Relaxed crystal structures

BiICl2 (C2/m), relaxed in optB86b-vdW:
{"group": "C2/m", "cell": {"a": 6.779, "b": 13.081, "c": 6.448, "beta": 100.04}, "sites": [["Bi", "4g", 0, 0.1642, 0], ["I", "4i", 0.2289, 0, 0.2867], ["Cl", "8j", 0.2098, 0.317, 0.2438]]}

BiI3 (R-3), relaxed in optB86b-vdW:
{"group": "R-3", "cell": {"a": 7.546, "c": 20.769}, "sites": [["Bi", "6c", 0, 0, 0.1665], ["I", "18f", 0.3353, 0.3349, 0.0793]]}

BiBr3 (C2/m), relaxed in optB86b-vdW:
{"group": "C2/m", "cell": {"a": 7.133, "b": 12.358, "c": 6.844, "beta": 110.1}, "sites": [["Bi", "4g", 0, 0.1664, 0], ["Br", "4i", 0.2457, 0, 0.263], ["Br", "8j", 0.2528, 0.3315, 0.2574]]}

BiI3 (Cmcm), relaxed in optB86b-vdW:
{"group": "Cmcm", "cell": {"a": 4.155, "b": 13.856, "c": 10.836}, "sites": [["Bi", "4c", 0, 0.2339, 0.25], ["I", "4c", 0, 0.9035, 0.25], ["I", "8f", 0, 0.3653, 0.571]]}

YI3 (Cmcm), relaxed in optB86b-vdW:
{"group": "Cmcm", "cell": {"a": 4.142, "b": 14.011, "c": 9.85}, "sites": [["Y", "4c", 0, 0.2586, 0.25], ["I", "4c", 0, 0.9177, 0.25], ["I", "8f", 0, 0.353, 0.5676]]}

BiSbBr6 (R3), relaxed in optB86b-vdW:
{"group": "R3", "cell": {"a": 7.061, "c": 19.088}, "sites": [["Bi", "3a", 0, 0, 0.1667], ["Sb", "3a", 0, 0, 0.8332], ["Br", "9b", 0.3425, 0.3343, 0.0803], ["Br", "9b", 0.6695, 0.6732, 0.9201]]}

BiSbBr6 (R3), relaxed in HSE06+D3:
{"group": "R3", "cell": {"a": 7.016, "c": 18.757}, "sites": [["Bi", "3a", 0, 0, 0.1667], ["Sb", "3a", 0, 0, 0.8271], ["Br", "9b", 0.3509, 0.3366, 0.0771], ["Br", "9b", 0.6614, 0.667, 0.9169]]}

BiTaBr6 (P-6m2), relaxed in optB86b-vdW:
{"group": "P-6m2", "cell": {"a": 7.596, "c": 7.168}, "sites": [["Ta", "1a", 0, 0, 0], ["Bi", "1c", "1/3", "2/3", 0], ["Br", "6n", 0.1493, 0.8507, 0.2352]]}

BiSbBr6 (P312), relaxed in optB86b-vdW:
{"group": "P312", "cell": {"a": 7.041, "c": 6.397}, "sites": [["Bi", "1c", "1/3", "2/3", 0], ["Sb", "1e", "2/3", "1/3", 0], ["Br", "6l", 0.3383, 0.0059, 0.2578]]}

BiSbBr4Cl2 (C2), relaxed in optB86b-vdW:
{"group": "C2", "cell": {"a": 7.037, "b": 11.971, "c": 6.735, "beta": 110.01}, "sites": [["Bi", "2a", 0, 0.169, 0], ["Sb", "2a", 0, 0.8376, 0], ["Cl", "4c", 0.228, 0.9993, 0.2467], ["Br", "4c", 0.2549, 0.3385, 0.2579], ["Br", "4c", 0.2477, 0.6709, 0.2596]]}
